Relaxed structures from a DFT study of the etch step (*Si)Ge(OH)3 → *Si(OH) + Ge(OH)2(g) (Ge(OH)2 leaving) on Si(111), with one H on each top Si atom

They can include metastable forms and reference structures, such as a clean host or a free molecule. Learned potentials proposed many of the starting structures, and made any amorphous part.

A slab (GeH20O3Si54), relaxed in r2SCAN+rVV10 with the first 27 atoms held:
78
Lattice="11.531 0 0 -5.7655 9.9861 0 0 0 25" pbc="T T F"
H 1.922 1.11 6
H 5.765 1.11 6
H 9.609 1.11 6
H 0 4.438 6
H 3.844 4.438 6
H 7.687 4.438 6
H -1.922 7.767 6
H 1.922 7.767 6
H 5.766 7.767 6
Si 1.922 1.11 7.496
Si 5.765 1.11 7.496
Si 9.609 1.11 7.496
Si 0 4.438 7.496
Si 3.844 4.438 7.496
Si 7.687 4.438 7.496
Si -1.922 7.767 7.496
Si 1.922 7.767 7.496
Si 5.766 7.767 7.496
Si 0 0 8.28
Si 3.844 0 8.28
Si 7.687 0 8.28
Si -1.922 3.329 8.28
Si 1.922 3.329 8.28
Si 5.766 3.329 8.28
Si -3.844 6.657 8.28
Si 0 6.657 8.28
Si 3.844 6.657 8.28
Si 7.689 0.001 10.631
Si 11.529 0 10.631
Si 1.921 3.329 10.631
Si 5.768 3.329 10.632
Si 9.608 3.328 10.63
Si -3.843 6.658 10.627
Si -0.001 6.659 10.625
Si 3.846 6.658 10.632
Si -1.922 9.983 10.626
Si 0 2.219 11.419
Si 3.845 2.215 11.41
Si 7.688 2.218 11.426
Si -1.921 5.548 11.41
Si 5.77 5.549 11.419
Si 1.92 5.55 11.411
Si -3.844 8.876 11.415
Si 0.001 8.876 11.41
Si 3.844 8.876 11.423
Si -0.005 2.222 13.772
Si 3.852 2.204 13.761
Si 7.688 2.221 13.781
Si -1.924 5.548 13.756
Si 1.908 5.555 13.762
Si 5.784 5.553 13.773
Si -3.845 8.868 13.767
Si -0.001 8.878 13.758
Si 3.846 8.875 13.777
Si 1.92 1.106 14.516
Si 5.772 1.102 14.543
Si 9.609 1.107 14.539
Si -0.007 4.441 14.534
Si 3.843 4.438 14.472
Si 7.699 4.438 14.548
Si -1.917 7.764 14.525
Si 1.918 7.771 14.534
Si 5.766 7.767 14.548
H 1.927 1.093 16.017
H 5.756 1.081 16.035
H 9.617 1.109 16.035
H -0.013 4.45 16.028
H 7.727 4.459 16.038
H -1.915 7.763 16.02
H 1.896 7.776 16.028
H 5.779 7.767 16.04
Ge 3.822 4.425 16.846
H 2.233 2.771 17.265
O 5.335 3.648 17.356
O 2.413 3.652 17.613
O 3.791 6.021 17.618
H 2.93 6.175 18.02
H 5.508 3.799 18.292

A slab (H18OSi54), relaxed in r2SCAN+rVV10 with the first 27 atoms held:
73
Lattice="11.531 0 0 -5.7655 9.9861 0 0 0 25" pbc="T T F"
H 1.922 1.11 6
H 5.765 1.11 6
H 9.609 1.11 6
H 0 4.438 6
H 3.844 4.438 6
H 7.687 4.438 6
H -1.922 7.767 6
H 1.922 7.767 6
H 5.766 7.767 6
Si 1.922 1.11 7.496
Si 5.765 1.11 7.496
Si 9.609 1.11 7.496
Si 0 4.438 7.496
Si 3.844 4.438 7.496
Si 7.687 4.438 7.496
Si -1.922 7.767 7.496
Si 1.922 7.767 7.496
Si 5.766 7.767 7.496
Si 0 0 8.28
Si 3.844 0 8.28
Si 7.687 0 8.28
Si -1.922 3.329 8.28
Si 1.922 3.329 8.28
Si 5.766 3.329 8.28
Si -3.844 6.657 8.28
Si 0 6.657 8.28
Si 3.844 6.657 8.28
Si 0.001 0 10.63
Si 3.844 0.001 10.631
Si 7.687 0 10.629
Si -1.921 3.328 10.63
Si 1.921 3.328 10.629
Si 5.766 3.327 10.629
Si -3.842 6.658 10.629
Si 0 6.658 10.629
Si 3.844 6.658 10.627
Si 0.001 2.219 11.418
Si 3.844 2.222 11.418
Si 7.688 2.219 11.418
Si -1.921 5.547 11.417
Si 1.924 5.547 11.412
Si 5.765 5.547 11.409
Si -3.843 8.876 11.418
Si 0.001 8.876 11.418
Si 3.845 8.877 11.414
Si 0.002 2.218 13.77
Si 3.844 2.214 13.772
Si 7.687 2.218 13.77
Si -1.919 5.545 13.768
Si 1.929 5.54 13.763
Si 5.764 5.541 13.758
Si -3.841 8.876 13.771
Si 0.001 8.876 13.77
Si 3.844 8.876 13.765
Si 1.922 1.107 14.537
Si 5.768 1.107 14.536
Si 9.611 1.109 14.529
Si 0.005 4.438 14.53
Si 3.849 4.426 14.549
Si 7.688 4.438 14.528
Si -1.92 7.763 14.531
Si 1.924 7.761 14.522
Si 5.766 7.761 14.52
H 1.919 1.101 16.031
H 5.771 1.101 16.031
H 9.611 1.105 16.025
H 0.002 4.441 16.025
H 7.688 4.443 16.024
H -1.919 7.763 16.027
H 1.931 7.76 16.02
H 5.759 7.756 16.019
O 3.854 4.32 16.208
H 3.954 5.137 16.703
